Relaxed structures from a DFT study of perovskite SrTiO3 with 2 In for Ti and 1 O vacancy in 4 formula units; lowest arrangement found, stress-free

They can include metastable forms, forms that only their symmetry keeps from distorting, and reference structures, such as a clean host or a free molecule. Many lattices were held, and may come from another functional. Learned potentials proposed many of the starting structures, and made any amorphous part.

A crystal, started in the perovskite structure (2 In, 11 O, 4 Sr and 2 Ti atoms), loosely relaxed in PBEsol with the lattice free:
19
Lattice="4.0514 3.9201 -0.0097 4.1095 -3.978 0.0201 -0.0105 0.0299 -8.0857" pbc="T T T"
O 1.999 1.756 -7.986
Sr 3.973 0.025 -7.86
Sr 7.84 -0.002 -7.944
O 4.141 -2.211 -6.056
Ti 6.036 -2.056 -6.141
O 5.848 -0.102 -6.1
In 6.039 1.984 -6.009
O 3.927 2.194 -6.005
O 2.248 0.103 -5.781
Sr 4.122 -0.093 -4.175
Sr 8.074 0.023 -4.217
O 5.853 -1.908 -3.883
O 2.392 -2.024 -3.828
O 3.703 1.425 -2.075
Ti 1.946 1.857 -2.086
O 0.975 0.217 -1.991
In 5.706 1.963 -1.967
O 5.728 -0.323 -1.671
O 2.352 -1.83 -0.072

A crystal, started in the perovskite structure (2 In, 11 O, 4 Sr and 2 Ti atoms), loosely relaxed in PBEsol with the lattice free:
19
Lattice="4.0952 3.9626 -0.0347 4.0967 -3.9642 -0.0454 0.0806 -0.0108 -8.045" pbc="T T T"
Sr 4.31 -0.083 -7.922
Sr 0.201 0.027 -7.889
O 6.464 -0.094 -6.231
O 4.171 1.819 -6.231
In 2.208 -1.991 -6.109
O 2.022 0.073 -6.031
O 4.366 -1.83 -5.917
Ti 2.188 1.99 -5.935
Sr 4.175 -3.927 -4.31
Sr 4.108 -0.001 -4.247
O 2.42 2.026 -4.08
O 2.471 -2.033 -3.927
O 1.382 0.27 -2.158
O 5.413 -0.284 -2.139
In 5.888 1.974 -2.073
Ti 2.086 1.982 -1.865
O 3.877 2.009 -1.624
O 2.625 -1.96 -0.205
O 5.862 -2.024 -0.097

A crystal, started in the perovskite structure (In2Sr4Ti2O11), relaxed in PBEsol with the lattice free:
{"group": "Cm", "cell": {"a": 8.095, "b": 7.933, "c": 8.173, "beta": 92.03}, "sites": [["In", "2a", 0.0256, 0.5, 0.7397], ["In", "2a", 0.4712, 0, 0.2471], ["O", "2a", 0.0256, 0.5, 0.0098], ["O", "2a", 0.0647, 0, 0.015], ["O", "2a", 0.0772, 0.5, 0.4759], ["O", "2a", 0.2293, 0, 0.3216], ["O", "2a", 0.2613, 0, 0.7224], ["O", "2a", 0.287, 0.5, 0.7785], ["O", "2a", 0.4737, 0.5, 0.5057], ["O", "4b", 0.0206, 0.2395, 0.7478], ["O", "4b", 0.4146, 0.2893, 0.2396], ["Sr", "4b", 0.2703, 0.2545, 0.5102], ["Sr", "4b", 0.2779, 0.2465, 0.9581], ["Ti", "2a", 0.0184, 0, 0.7234], ["Ti", "2a", 0.0188, 0, 0.2328]]}

A crystal, started in the perovskite structure (In2Sr4Ti2O11), relaxed in r2SCAN+rVV10 with the lattice free:
{"group": "Cm", "cell": {"a": 8.092, "b": 7.937, "c": 8.177, "beta": 91.88}, "sites": [["In", "2a", 0.0249, 0.5, 0.7404], ["In", "2a", 0.474, 0, 0.2468], ["O", "2a", 0.0322, 0.5, 0.0106], ["O", "2a", 0.0586, 0, 0.0133], ["O", "2a", 0.074, 0.5, 0.4768], ["O", "2a", 0.2304, 0, 0.3154], ["O", "2a", 0.2616, 0, 0.725], ["O", "2a", 0.286, 0.5, 0.7747], ["O", "2a", 0.4767, 0.5, 0.5052], ["O", "4b", 0.0205, 0.2398, 0.7475], ["O", "4b", 0.417, 0.2877, 0.2407], ["Sr", "4b", 0.2688, 0.2531, 0.5109], ["Sr", "4b", 0.2761, 0.2481, 0.9598], ["Ti", "2a", 0.0175, 0, 0.7242], ["Ti", "2a", 0.0185, 0, 0.2333]]}

A crystal, started in the perovskite structure (In2Sr4Ti2O11), relaxed in LDA with the lattice free:
{"group": "Cm", "cell": {"a": 8.035, "b": 7.862, "c": 8.021, "beta": 91.95}, "sites": [["In", "2a", 0.0238, 0.5, 0.74], ["In", "2a", 0.4725, 0, 0.2462], ["O", "2a", 0.0437, 0.5, 0.0114], ["O", "2a", 0.0585, 0, 0.0114], ["O", "2a", 0.0782, 0.5, 0.4766], ["O", "2a", 0.2301, 0, 0.318], ["O", "2a", 0.2606, 0, 0.7256], ["O", "2a", 0.2858, 0.5, 0.7733], ["O", "2a", 0.4756, 0.5, 0.5022], ["O", "4b", 0.0183, 0.2397, 0.7479], ["O", "4b", 0.4156, 0.2866, 0.2397], ["Sr", "4b", 0.2703, 0.2551, 0.5112], ["Sr", "4b", 0.2736, 0.2503, 0.9597], ["Ti", "2a", 0.0172, 0, 0.2357], ["Ti", "2a", 0.018, 0, 0.7262]]}
